Relaxed crystal structures

Ta3WSi2 (Fmm2), relaxed in r2SCAN:
{"group": "Fmm2", "cell": {"a": 5.036, "b": 8.597, "c": 8.646}, "sites": [["W", "4a", 0, 0, 0.159], ["Ta", "4a", 0, 0, 0.8319], ["Ta", "8c", 0, 0.3362, -0.0106], ["Si", "8b", 0.25, 0.25, 0.2394]]}

Ta3NbSi2 (Fmm2), relaxed in r2SCAN:
{"group": "Fmm2", "cell": {"a": 5.059, "b": 8.735, "c": 8.733}, "sites": [["Nb", "4a", 0, 0, 0.1636], ["Ta", "4a", 0, 0, 0.8363], ["Ta", "8c", 0, 0.3364, -0.0017], ["Si", "8b", 0.25, 0.25, 0.2484]]}

TiOs3Si2 (P-3m1), relaxed in r2SCAN:
{"group": "P-3m1", "cell": {"a": 4.208, "c": 5.165}, "sites": [["Ti", "1a", 0, 0, 0], ["Os", "1b", 0, 0, 0.5], ["Os", "2d", "1/3", "2/3", 0.8227], ["Si", "2d", "1/3", "2/3", 0.3252]]}

Os3AlSi2 (P-3m1), relaxed in r2SCAN:
{"group": "P-3m1", "cell": {"a": 4.169, "c": 5.11}, "sites": [["Al", "1a", 0, 0, 0], ["Os", "1b", 0, 0, 0.5], ["Os", "2d", "1/3", "2/3", 0.8214], ["Si", "2d", "1/3", "2/3", 0.3215]]}

Ta3NbSi2 (Cmmm), relaxed in r2SCAN:
{"group": "Cmmm", "cell": {"a": 5.059, "b": 8.731, "c": 8.736}, "sites": [["Nb", "4i", 0, 0.1638, 0], ["Ta", "4j", 0, 0.3365, 0.5], ["Ta", "4k", 0, 0, 0.3376], ["Ta", "4l", 0, 0.5, 0.1649], ["Si", "8m", 0.25, 0.25, 0.25]]}

TiTa3Si2 (Cmmm), relaxed in r2SCAN:
{"group": "Cmmm", "cell": {"a": 5.027, "b": 8.684, "c": 8.724}, "sites": [["Ti", "4i", 0, 0.1608, 0], ["Ta", "4j", 0, 0.3361, 0.5], ["Ta", "4k", 0, 0, 0.3403], ["Ta", "4l", 0, 0.5, 0.1613], ["Si", "8m", 0.25, 0.25, 0.2466]]}

HfTa3Si2 (Cmmm), relaxed in r2SCAN:
{"group": "Cmmm", "cell": {"a": 5.087, "b": 8.753, "c": 8.9}, "sites": [["Hf", "4i", 0, 0.1617, 0], ["Ta", "4j", 0, 0.3369, 0.5], ["Ta", "4k", 0, 0, 0.3432], ["Ta", "4l", 0, 0.5, 0.1654], ["Si", "8m", 0.25, 0.25, 0.2548]]}

TiTa3Si2 (Cmmm), relaxed in PBEsol:
{"group": "Cmmm", "cell": {"a": 5.014, "b": 8.641, "c": 8.671}, "sites": [["Ti", "4i", 0, 0.1603, 0], ["Ta", "4j", 0, 0.3363, 0.5], ["Ta", "4k", 0, 0, 0.3405], ["Ta", "4l", 0, 0.5, 0.1609], ["Si", "8m", 0.25, 0.25, 0.246]]}

Ta3NbSi2 (Cmmm), relaxed in PBEsol:
{"group": "Cmmm", "cell": {"a": 5.05, "b": 8.681, "c": 8.681}, "sites": [["Nb", "4i", 0, 0.1631, 0], ["Ta", "4j", 0, 0.3369, 0.5], ["Ta", "4k", 0, 0, 0.338], ["Ta", "4l", 0, 0.5, 0.1641], ["Si", "8m", 0.25, 0.25, 0.2497]]}

TiTa3Si2 (F222), relaxed in r2SCAN:
{"group": "F222", "cell": {"a": 5.02, "b": 8.66, "c": 17.547}, "sites": [["Ti", "8f", 0, 0.3289, 0], ["Ta", "8i", 0.25, 0.9193, 0.25], ["Ta", "8g", 0, 0, 0.0802], ["Ta", "8h", 0.25, 0.25, 0.1708], ["Si", "8g", 0, 0, 0.3772], ["Si", "8h", 0.25, 0.25, 0.876]]}

TiTa3Si2 (P21/m), relaxed in r2SCAN:
{"group": "P2_1/m", "cell": {"a": 6.741, "b": 3.458, "c": 8.334, "beta": 89.51}, "sites": [["Ti", "2e", 0.0426, 0.25, 0.6719], ["Ta", "2e", 0.5413, 0.25, 0.8308], ["Ta", "2e", 0.1405, 0.25, 0.0641], ["Ta", "2e", 0.6378, 0.25, 0.4363], ["Si", "2e", 0.2474, 0.25, 0.3603], ["Si", "2e", 0.7536, 0.25, 0.1426]]}
